Relaxed structures: R-3m Ba2NF(10-14) on P42/mnm SnO2(100)

3 cells of Ba2NF(10-14) on 6 of SnO2(100), with [20-2-1] along [01-2]; the film is strained by +0.6% and −5.0% in the plane and +1.6% along its normal. The learned potential PET-MAD placed the film on the substrate, for up to three pairs of terminations. DFT then relaxed up to 6 Å on each side of the interface, with the rest of the substrate held and the rest of the film rigid, and the same atoms of each slab alone.

The interface (48 Ba, 24 F, 24 N, 96 O and 48 Sn atoms), relaxed in r2SCAN+rVV10:
240
Lattice="6.4097 4.7519 0 -6.4097 9.5039 0 0 0 56" pbc="T T F"
O -0.001 1.725 7.043
O -3.206 6.477 7.043
O -0.001 6.477 7.043
O 3.204 6.477 7.043
O -3.206 11.229 7.043
O -0.001 11.229 7.043
Sn 1.601 2.321 8.078
Sn -1.603 7.073 8.078
Sn 1.601 7.073 8.078
Sn 4.806 7.073 8.078
Sn -1.603 11.825 8.078
Sn 1.601 11.825 8.078
O 0 3.425 8.937
O 3.205 3.425 8.937
O -3.205 8.177 8.937
O 0 8.177 8.937
O 3.205 8.177 8.937
O 0 12.929 8.937
O -1.604 5.725 9.595
O 1.601 5.725 9.595
O 4.806 5.725 9.595
O -4.809 10.477 9.595
O -1.604 10.477 9.595
O 1.601 10.477 9.595
Sn -0.001 0.005 10.479
Sn -3.206 4.757 10.479
Sn -0.001 4.757 10.479
Sn 3.203 4.757 10.479
Sn -3.206 9.509 10.479
Sn -0.001 9.509 10.479
O -1.604 3.822 11.387
O 1.601 3.822 11.387
O 4.806 3.822 11.387
O -4.809 8.574 11.387
O -1.604 8.574 11.387
O 1.601 8.574 11.387
O 0 1.451 11.938
O -3.205 6.203 11.938
O 0 6.203 11.938
O 3.205 6.203 11.938
O -3.205 10.955 11.938
O 0 10.955 11.938
Sn -1.602 2.376 12.851
Sn 1.602 2.376 12.851
Sn -4.807 7.128 12.851
Sn -1.602 7.128 12.851
Sn 1.602 7.128 12.851
Sn -1.602 11.88 12.851
O 0 3.3 13.775
O 3.205 3.3 13.775
O -3.205 8.052 13.775
O 0 8.052 13.775
O 3.205 8.052 13.775
O 0 12.803 13.775
O -1.602 5.676 14.304
O 1.602 5.676 14.304
O 4.807 5.676 14.304
O -4.807 10.427 14.304
O -1.602 10.427 14.304
O 1.602 10.427 14.304
Sn 0 0 15.227
Sn -3.205 4.752 15.227
Sn 0 4.752 15.227
Sn 3.205 4.752 15.227
Sn -3.205 9.504 15.227
Sn 0 9.504 15.227
O -1.602 3.828 16.151
O 1.602 3.828 16.151
O 4.807 3.828 16.151
O -4.807 8.58 16.151
O -1.602 8.58 16.151
O 1.602 8.58 16.151
O 0 1.452 16.68
O -3.205 6.204 16.68
O 0 6.204 16.68
O 3.205 6.204 16.68
O -3.205 10.956 16.68
O 0 10.956 16.68
Sn -1.602 2.376 17.603
Sn 1.602 2.376 17.603
Sn -4.807 7.128 17.603
Sn -1.602 7.128 17.603
Sn 1.602 7.128 17.603
Sn -1.602 11.88 17.603
O 0 3.3 18.527
O 3.205 3.3 18.527
O -3.205 8.052 18.527
O 0 8.052 18.527
O 3.205 8.052 18.527
O 0 12.803 18.527
O -1.602 5.676 19.055
O 1.602 5.676 19.055
O 4.807 5.676 19.055
O -4.807 10.427 19.055
O -1.602 10.427 19.055
O 1.602 10.427 19.055
Sn 0 0 19.979
Sn -3.205 4.752 19.979
Sn 0 4.752 19.979
Sn 3.205 4.752 19.979
Sn -3.205 9.504 19.979
Sn 0 9.504 19.979
O -1.606 3.835 20.915
O 1.601 3.835 20.907
O 4.811 3.832 20.901
O -4.807 8.588 20.924
O -1.601 8.584 20.926
O 1.603 8.585 20.925
O -3.212 10.939 21.448
O 0.017 10.946 21.449
O -0.01 1.442 21.454
O -3.206 6.188 21.467
O 0.008 6.18 21.476
O 3.203 6.181 21.478
Sn 1.593 2.382 22.336
Sn -1.593 11.874 22.315
Sn -1.606 2.388 22.361
Sn -4.799 7.128 22.368
Sn -1.605 7.115 22.367
Sn 1.606 7.13 22.371
O 3.22 3.318 23.242
O -0.005 3.337 23.288
O -3.202 8.079 23.321
O -0.006 8.059 23.313
O 3.207 8.075 23.33
O -0.001 12.821 23.295
O -1.601 5.777 23.934
O 4.815 5.786 23.912
O -1.587 10.543 23.861
O 1.596 10.541 23.938
O -4.828 10.559 23.896
O 1.618 5.819 23.977
Sn 3.216 4.679 24.707
Sn -3.206 9.548 24.712
Sn -0.011 9.457 24.748
Sn -0.004 14.203 24.748
Sn 0.02 4.706 24.777
Sn 3.199 9.465 24.802
O 1.655 3.934 25.778
O 4.804 4.152 25.901
O 1.559 8.898 25.949
O -4.791 8.964 25.901
O -1.655 9.04 25.94
O -1.578 4.194 25.974
Ba 0.867 2.268 27.896
Ba -3.578 8.454 28.247
Ba -0.599 10.384 28.29
Ba 1.557 7.321 28.364
Ba 3.842 4.217 28.465
Ba -1.481 5.194 28.538
N -3.107 11.113 28.737
F 4.437 7.139 28.835
N 1.084 4.77 28.862
N -0.97 7.866 28.914
F 2.172 10.586 28.88
F 0.187 13.852 28.896
Ba -3.024 11.079 31.317
Ba 1.287 4.733 31.388
Ba -0.862 7.921 31.421
F -1.516 5.099 31.526
Ba 4.303 6.964 31.495
Ba 2.092 10.148 31.511
Ba 0.012 13.318 31.502
N 3.886 4.319 31.634
F -3.624 8.295 31.649
N 1.764 7.506 31.663
N -0.429 10.663 31.68
F 0.671 1.973 31.777
Ba 3.964 4.34 34.328
Ba 1.828 7.508 34.328
Ba -0.309 10.676 34.328
F 1.186 4.698 34.403
N 4.39 7.072 34.41
F -0.95 7.866 34.403
N 2.253 10.24 34.41
F -3.087 11.034 34.403
N 0.117 13.408 34.41
Ba 0.533 1.874 34.47
Ba -1.604 5.042 34.47
Ba -3.74 8.21 34.47
Ba 4.474 7.094 37.196
Ba 2.337 10.262 37.196
Ba 0.201 13.43 37.196
N 0.626 1.906 37.278
F 3.833 4.284 37.271
Ba 1.042 4.628 37.339
N -1.51 5.074 37.278
F 1.696 7.452 37.271
Ba -1.094 7.796 37.339
N -3.647 8.242 37.278
F -0.441 10.62 37.271
Ba -3.231 10.964 37.339
Ba 0.71 1.928 40.064
N 1.136 4.659 40.147
Ba -1.426 5.096 40.064
F 4.342 7.038 40.14
N -1.001 7.827 40.147
Ba -3.563 8.264 40.064
F 2.205 10.206 40.14
N -3.137 10.995 40.147
F 0.069 13.374 40.14
Ba 3.688 4.214 40.207
Ba 1.552 7.382 40.207
Ba -0.585 10.55 40.207
Ba 1.22 4.682 42.933
Ba -0.917 7.85 42.933
Ba -3.053 11.018 42.933
F 0.579 1.872 43.008
N 3.782 4.245 43.015
F -1.558 5.04 43.008
N 1.645 7.413 43.015
F -3.695 8.208 43.008
N -0.491 10.581 43.015
Ba 4.198 6.968 43.075
Ba 2.061 10.136 43.075
Ba -0.075 13.304 43.075
Ba 3.785 4.315 45.815
Ba 1.648 7.483 45.815
Ba -0.488 10.651 45.815
Ba 0.451 1.72 45.964
Ba -1.685 4.888 45.964
N 4.233 6.952 45.954
Ba -3.822 8.056 45.964
N 2.097 10.12 45.954
N -0.04 13.287 45.954
F 1.063 4.6 46.081
F -1.074 7.768 46.081
F -3.21 10.936 46.081
N 0.501 1.885 48.522
N -1.636 5.053 48.522
N -3.772 8.221 48.522
Ba 4.288 7.038 48.64
Ba 2.151 10.206 48.64
Ba 0.015 13.374 48.64
F 3.611 4.183 48.665
F 1.475 7.351 48.665
F -0.662 10.519 48.665
Ba 0.843 4.382 48.942
Ba -1.293 7.55 48.942
Ba -3.43 10.717 48.942

The strained slab of R-3m Ba2NF(10-14) alone (48 Ba, 24 F and 24 N atoms), relaxed in r2SCAN+rVV10:
96
Lattice="6.4097 4.7519 0 -6.4097 9.5039 0 0 0 33.6" pbc="T T F"
Ba 0.753 2.081 6.625
Ba -1.383 5.249 6.624
Ba -3.52 8.417 6.624
Ba 3.727 4.169 6.868
F 4.403 7.061 6.905
Ba 1.591 7.339 6.868
F 2.267 10.229 6.904
Ba -0.546 10.506 6.867
F 0.13 13.398 6.905
N 1.101 4.611 7.03
N -1.035 7.781 7.03
N -3.172 10.948 7.031
F 0.572 1.879 9.376
F -1.565 5.047 9.373
F -3.701 8.215 9.374
N 3.815 4.283 9.547
N 1.678 7.451 9.547
N -0.458 10.619 9.546
Ba 1.179 4.728 9.591
Ba -0.958 7.897 9.59
Ba -3.094 11.064 9.591
Ba 4.264 6.936 9.666
Ba 2.128 10.104 9.667
Ba -0.009 13.272 9.667
Ba 3.873 4.285 12.428
Ba 1.737 7.453 12.428
Ba -0.4 10.621 12.428
F 1.095 4.643 12.504
N 4.299 7.017 12.51
F -1.041 7.811 12.504
N 2.162 10.185 12.51
F -3.178 10.979 12.504
N 0.026 13.353 12.51
Ba 0.441 1.819 12.571
Ba -1.695 4.987 12.571
Ba -3.832 8.155 12.571
Ba 4.383 7.039 15.297
Ba 2.246 10.207 15.297
Ba 0.109 13.375 15.297
N 0.535 1.851 15.379
F 3.741 4.229 15.372
Ba 0.951 4.573 15.44
N -1.601 5.019 15.379
F 1.605 7.397 15.372
Ba -1.185 7.741 15.44
N -3.738 8.187 15.379
F -0.532 10.565 15.372
Ba -3.322 10.909 15.44
Ba 0.619 1.873 18.165
N 1.045 4.604 18.247
Ba -1.518 5.041 18.165
F 4.251 6.983 18.241
N -1.092 7.772 18.247
Ba -3.654 8.209 18.165
F 2.114 10.151 18.241
N -3.228 10.94 18.247
F -0.022 13.319 18.241
Ba 3.597 4.159 18.308
Ba 1.461 7.327 18.308
Ba -0.676 10.495 18.308
Ba 1.129 4.626 21.034
Ba -1.008 7.794 21.034
Ba -3.144 10.962 21.034
F 0.487 1.817 21.109
N 3.691 4.19 21.116
F -1.649 4.985 21.109
N 1.554 7.358 21.116
F -3.786 8.153 21.109
N -0.582 10.526 21.116
Ba 4.107 6.912 21.177
Ba 1.97 10.081 21.177
Ba -0.166 13.248 21.177
Ba 3.694 4.26 23.916
Ba 1.557 7.428 23.916
Ba -0.579 10.596 23.916
Ba 0.36 1.665 24.065
Ba -1.777 4.832 24.065
N 4.142 6.896 24.055
Ba -3.913 8 24.065
N 2.006 10.064 24.055
N -0.131 13.232 24.055
F 0.972 4.545 24.182
F -1.165 7.713 24.182
F -3.301 10.881 24.182
N 0.41 1.83 26.623
N -1.727 4.998 26.623
N -3.863 8.166 26.623
Ba 4.196 6.983 26.741
Ba 2.06 10.151 26.741
Ba -0.077 13.319 26.741
F 3.52 4.128 26.766
F 1.384 7.296 26.766
F -0.753 10.464 26.766
Ba 0.752 4.327 27.043
Ba -1.384 7.495 27.043
Ba -3.521 10.662 27.043
